Relaxed surfaces of Sr4HfTi2O10 (Cmcm)

Miller indices refer to the conventional cell with roughly a = 5.6 Å, b = 28.5 Å, c = 5.6 Å. A slab's termination, or an adsorbate's site, needn't be the most stable one. Unless it was free, the lattice is the bulk crystal's, which may come from another functional.

A (010) slab (2 Hf, 20 O, 8 Sr and 4 Ti atoms), relaxed in r2SCAN with the first 20 atoms held:
34
Lattice="5.6201 0 0 0 5.6206 0 0 0 27.4885" pbc="T T F"
O 4.215 0 6.453
O 1.405 2.81 6.555
Sr 1.405 0 6.741
Sr 4.215 2.81 6.739
Ti 1.405 2.81 8.438
Hf 4.215 0 8.508
O 0.039 1.444 8.518
O 2.771 1.444 8.518
O 0.039 4.177 8.518
O 2.771 4.177 8.518
O 1.405 2.81 10.539
Sr 1.405 0 10.603
O 4.215 0 10.585
Sr 4.215 2.81 10.599
Ti 1.405 2.81 12.443
Ti 4.215 0 12.546
O 0 1.405 12.494
O 2.81 1.405 12.494
O 0 4.215 12.494
O 2.81 4.215 12.494
Sr 1.405 0 14.375
O 4.215 0 14.444
O 1.405 2.81 14.408
Sr 4.215 2.81 14.374
O 2.849 1.366 16.47
O 5.581 1.366 16.47
Hf 1.405 2.81 16.481
O 2.849 4.255 16.47
O 5.581 4.255 16.47
Ti 4.215 0 16.553
Sr 1.405 0 18.248
Sr 4.215 2.81 18.247
O 4.215 0 18.433
O 1.405 2.81 18.536

A (010) slab with CO added as an adsorbate (1 C, 4 Hf, 41 O, 16 Sr and 8 Ti atoms), relaxed in r2SCAN with the first 40 atoms held:
70
Lattice="5.6201 5.6206 0 -5.6201 5.6206 0 0 0 27.4885" pbc="T T F"
O -1.405 5.621 6.453
O 4.215 5.621 6.453
O 1.405 2.81 6.555
O 1.405 8.431 6.555
Sr -1.405 2.81 6.739
Sr -4.215 5.621 6.741
Sr 1.405 5.621 6.741
Sr -1.405 8.431 6.739
Ti 1.405 2.81 8.438
Ti 1.405 8.431 8.438
O 0.039 1.444 8.518
O -2.849 4.177 8.518
O 0.039 4.177 8.518
O 2.771 4.177 8.518
Hf -1.405 5.621 8.508
Hf 4.215 5.621 8.508
O -2.849 7.064 8.518
O 0.039 7.064 8.518
O 2.771 7.064 8.518
O 0.039 9.797 8.518
O 1.405 2.81 10.539
O 1.405 8.431 10.539
Sr -1.405 2.81 10.599
Sr -4.215 5.621 10.603
O -1.405 5.621 10.585
Sr 1.405 5.621 10.603
O 4.215 5.621 10.585
Sr -1.405 8.431 10.599
Ti 1.405 2.81 12.443
Ti 1.405 8.431 12.443
O 0 1.405 12.494
O -2.81 4.215 12.494
O 0 4.215 12.494
O 2.81 4.215 12.494
Ti -1.405 5.621 12.546
Ti 4.215 5.621 12.546
O -2.81 7.026 12.494
O 0 7.026 12.494
O 2.81 7.026 12.494
O 0 9.836 12.494
Sr -1.445 2.822 14.373
O 1.425 2.898 14.432
Sr -4.229 5.585 14.378
Sr 1.391 5.648 14.389
O 4.176 5.579 14.442
O 1.434 8.434 14.413
Sr -1.384 8.457 14.401
O -1.361 5.564 14.452
O -0.288 1.631 16.36
Hf 1.411 2.794 16.395
O -3.042 6.727 16.382
O -0.262 7.205 16.43
O 0.184 10.089 16.415
O -2.548 4.025 16.533
O 2.601 6.741 16.488
Hf 1.406 8.424 16.476
O 3.062 3.993 16.624
Ti -1.414 5.649 16.591
Ti 4.223 5.637 16.58
O 0.195 4.432 16.691
Sr -4.165 5.465 18.324
Sr -1.327 2.797 18.353
O 4.38 5.736 18.397
O -1.481 5.794 18.424
Sr 1.337 5.834 18.455
O 1.324 8.428 18.545
Sr -1.362 8.476 18.452
O 1.387 2.301 18.635
C 1.184 3.311 19.519
O 2.251 3.821 19.956

A (010) slab with CO added as an adsorbate (1 C, 4 Hf, 41 O, 16 Sr and 8 Ti atoms), relaxed in r2SCAN with the first 40 atoms held:
70
Lattice="5.6201 5.6206 0 -5.6201 5.6206 0 0 0 27.4885" pbc="T T F"
O -1.405 5.621 6.453
O 4.215 5.621 6.453
O 1.405 2.81 6.555
O 1.405 8.431 6.555
Sr -1.405 2.81 6.739
Sr -4.215 5.621 6.741
Sr 1.405 5.621 6.741
Sr -1.405 8.431 6.739
Ti 1.405 2.81 8.438
Ti 1.405 8.431 8.438
O 0.039 1.444 8.518
O -2.849 4.177 8.518
O 0.039 4.177 8.518
O 2.771 4.177 8.518
Hf -1.405 5.621 8.508
Hf 4.215 5.621 8.508
O -2.849 7.064 8.518
O 0.039 7.064 8.518
O 2.771 7.064 8.518
O 0.039 9.797 8.518
O 1.405 2.81 10.539
O 1.405 8.431 10.539
Sr -1.405 2.81 10.599
Sr -4.215 5.621 10.603
O -1.405 5.621 10.585
Sr 1.405 5.621 10.603
O 4.215 5.621 10.585
Sr -1.405 8.431 10.599
Ti 1.405 2.81 12.443
Ti 1.405 8.431 12.443
O 0 1.405 12.494
O -2.81 4.215 12.494
O 0 4.215 12.494
O 2.81 4.215 12.494
Ti -1.405 5.621 12.546
Ti 4.215 5.621 12.546
O -2.81 7.026 12.494
O 0 7.026 12.494
O 2.81 7.026 12.494
O 0 9.836 12.494
Sr -1.405 2.81 14.374
O 1.407 2.811 14.408
Sr -4.215 5.621 14.374
O -1.405 5.624 14.444
Sr 1.405 5.621 14.374
O 4.215 5.618 14.444
Sr -1.405 8.431 14.373
O 1.403 8.431 14.409
O -0.04 1.367 16.465
Hf 1.405 2.811 16.481
O -2.771 4.255 16.465
O -0.039 4.256 16.465
O 2.849 4.256 16.474
O -2.773 6.986 16.473
O -0.039 6.987 16.473
O 2.849 6.987 16.466
Hf 1.405 8.432 16.482
O -0.038 9.877 16.474
Ti -1.405 5.621 16.552
Ti 4.215 5.622 16.555
Sr -1.405 2.811 18.245
Sr -4.215 5.622 18.243
Sr 1.404 5.621 18.244
Sr -1.406 8.432 18.253
O -1.405 5.615 18.434
O 4.215 5.629 18.435
O 1.395 2.811 18.537
O 1.415 8.432 18.538
O -1.319 8.481 21.157
C -1.197 8.527 22.276

A (010) slab (4 Hf, 40 O, 16 Sr and 8 Ti atoms), relaxed in r2SCAN with the first 40 atoms held:
68
Lattice="5.6201 5.6206 0 -5.6201 5.6206 0 0 0 27.4885" pbc="T T F"
O -1.405 5.621 6.453
O 4.215 5.621 6.453
O 1.405 2.81 6.555
O 1.405 8.431 6.555
Sr -1.405 2.81 6.739
Sr -4.215 5.621 6.741
Sr 1.405 5.621 6.741
Sr -1.405 8.431 6.739
Ti 1.405 2.81 8.438
Ti 1.405 8.431 8.438
O 0.039 1.444 8.518
O -2.849 4.177 8.518
O 0.039 4.177 8.518
O 2.771 4.177 8.518
Hf -1.405 5.621 8.508
Hf 4.215 5.621 8.508
O -2.849 7.064 8.518
O 0.039 7.064 8.518
O 2.771 7.064 8.518
O 0.039 9.797 8.518
O 1.405 2.81 10.539
O 1.405 8.431 10.539
Sr -1.405 2.81 10.599
Sr -4.215 5.621 10.603
O -1.405 5.621 10.585
Sr 1.405 5.621 10.603
O 4.215 5.621 10.585
Sr -1.405 8.431 10.599
Ti 1.405 2.81 12.443
Ti 1.405 8.431 12.443
O 0 1.405 12.494
O -2.81 4.215 12.494
O 0 4.215 12.494
O 2.81 4.215 12.494
Ti -1.405 5.621 12.546
Ti 4.215 5.621 12.546
O -2.81 7.026 12.494
O 0 7.026 12.494
O 2.81 7.026 12.494
O 0 9.836 12.494
Sr -1.4 2.812 14.371
O 1.398 2.811 14.414
Sr -4.213 5.622 14.371
Sr 1.412 5.623 14.371
Sr -1.397 8.431 14.369
O 1.395 8.434 14.414
O -1.399 5.62 14.452
O 4.222 5.619 14.452
O -3.019 6.744 16.449
O 2.6 6.743 16.443
O -0.286 1.611 16.462
Hf 1.406 2.815 16.478
O -2.531 4.011 16.455
O 3.088 4.013 16.458
O 0.201 4.497 16.477
Ti -1.405 5.627 16.536
Ti 4.215 5.629 16.538
O -0.284 7.229 16.466
Hf 1.407 8.435 16.479
O 0.198 10.116 16.479
Sr -1.401 2.82 18.307
Sr -4.191 5.637 18.308
Sr 1.419 5.642 18.306
Sr -1.405 8.446 18.305
O -1.431 5.623 18.422
O 4.192 5.63 18.421
O 1.42 2.788 18.537
O 1.423 8.406 18.537

A (010) slab (4 Hf, 40 O, 16 Sr and 8 Ti atoms), relaxed in HSE06+D4 with the first 40 atoms held:
68
Lattice="5.6201 5.6206 0 -5.6201 5.6206 0 0 0 27.4885" pbc="T T F"
O -1.405 5.621 6.453
O 4.215 5.621 6.453
O 1.405 2.81 6.555
O 1.405 8.431 6.555
Sr -1.405 2.81 6.739
Sr -4.215 5.621 6.741
Sr 1.405 5.621 6.741
Sr -1.405 8.431 6.739
Ti 1.405 2.81 8.438
Ti 1.405 8.431 8.438
O 0.039 1.444 8.518
O -2.849 4.177 8.518
O 0.039 4.177 8.518
O 2.771 4.177 8.518
Hf -1.405 5.621 8.508
Hf 4.215 5.621 8.508
O -2.849 7.064 8.518
O 0.039 7.064 8.518
O 2.771 7.064 8.518
O 0.039 9.797 8.518
O 1.405 2.81 10.539
O 1.405 8.431 10.539
Sr -1.405 2.81 10.599
Sr -4.215 5.621 10.603
O -1.405 5.621 10.585
Sr 1.405 5.621 10.603
O 4.215 5.621 10.585
Sr -1.405 8.431 10.599
Ti 1.405 2.81 12.443
Ti 1.405 8.431 12.443
O 0 1.405 12.494
O -2.81 4.215 12.494
O 0 4.215 12.494
O 2.81 4.215 12.494
Ti -1.405 5.621 12.546
Ti 4.215 5.621 12.546
O -2.81 7.026 12.494
O 0 7.026 12.494
O 2.81 7.026 12.494
O 0 9.836 12.494
Sr -1.409 2.807 14.338
Sr -4.224 5.617 14.337
Sr 1.397 5.617 14.337
Sr -1.409 8.427 14.338
O 1.387 2.833 14.382
O -1.375 5.606 14.426
O 4.245 5.606 14.426
O 1.387 8.453 14.381
O -0.272 1.602 16.424
Hf 1.408 2.819 16.44
O -2.532 4.025 16.414
O 3.088 4.026 16.414
O -3 6.753 16.35
O 2.62 6.753 16.35
O -0.272 7.222 16.424
Hf 1.409 8.44 16.439
O 0.195 4.491 16.487
Ti -1.401 5.629 16.493
Ti 4.219 5.629 16.493
O 0.195 10.112 16.487
Sr -1.433 2.793 18.238
Sr -4.141 5.683 18.238
Sr 1.476 5.684 18.238
Sr -1.432 8.416 18.238
O -1.486 5.674 18.354
O 4.134 5.674 18.354
O 1.504 2.706 18.485
O 1.504 8.328 18.484

A (010) slab with CO added as an adsorbate (1 C, 4 Hf, 41 O, 16 Sr and 8 Ti atoms), relaxed in HSE06+D4 with the first 40 atoms held:
70
Lattice="5.6201 5.6206 0 -5.6201 5.6206 0 0 0 27.4885" pbc="T T F"
O -1.405 5.621 6.453
O 4.215 5.621 6.453
O 1.405 2.81 6.555
O 1.405 8.431 6.555
Sr -1.405 2.81 6.739
Sr -4.215 5.621 6.741
Sr 1.405 5.621 6.741
Sr -1.405 8.431 6.739
Ti 1.405 2.81 8.438
Ti 1.405 8.431 8.438
O 0.039 1.444 8.518
O -2.849 4.177 8.518
O 0.039 4.177 8.518
O 2.771 4.177 8.518
Hf -1.405 5.621 8.508
Hf 4.215 5.621 8.508
O -2.849 7.064 8.518
O 0.039 7.064 8.518
O 2.771 7.064 8.518
O 0.039 9.797 8.518
O 1.405 2.81 10.539
O 1.405 8.431 10.539
Sr -1.405 2.81 10.599
Sr -4.215 5.621 10.603
O -1.405 5.621 10.585
Sr 1.405 5.621 10.603
O 4.215 5.621 10.585
Sr -1.405 8.431 10.599
Ti 1.405 2.81 12.443
Ti 1.405 8.431 12.443
O 0 1.405 12.494
O -2.81 4.215 12.494
O 0 4.215 12.494
O 2.81 4.215 12.494
Ti -1.405 5.621 12.546
Ti 4.215 5.621 12.546
O -2.81 7.026 12.494
O 0 7.026 12.494
O 2.81 7.026 12.494
O 0 9.836 12.494
Sr -1.44 2.825 14.339
Sr -4.227 5.586 14.345
O 1.424 2.9 14.397
O -1.369 5.557 14.426
Sr 1.399 5.648 14.357
O 4.165 5.583 14.413
O 1.441 8.428 14.381
Sr -1.381 8.465 14.369
O -0.287 1.623 16.303
O -3.04 6.727 16.331
Hf 1.412 2.795 16.353
O -0.26 7.192 16.37
Hf 1.406 8.422 16.434
O 0.175 10.083 16.35
O -2.561 4.033 16.506
Ti 4.228 5.633 16.533
Ti -1.421 5.657 16.54
O 2.609 6.745 16.471
O 3.06 3.997 16.569
O 0.18 4.42 16.643
Sr -1.325 2.774 18.276
Sr -4.164 5.46 18.258
O 4.418 5.721 18.326
O -1.474 5.816 18.354
Sr 1.279 5.842 18.394
Sr -1.356 8.493 18.389
O 1.28 8.43 18.493
O 1.374 2.295 18.579
C 1.165 3.306 19.44
O 2.22 3.836 19.866
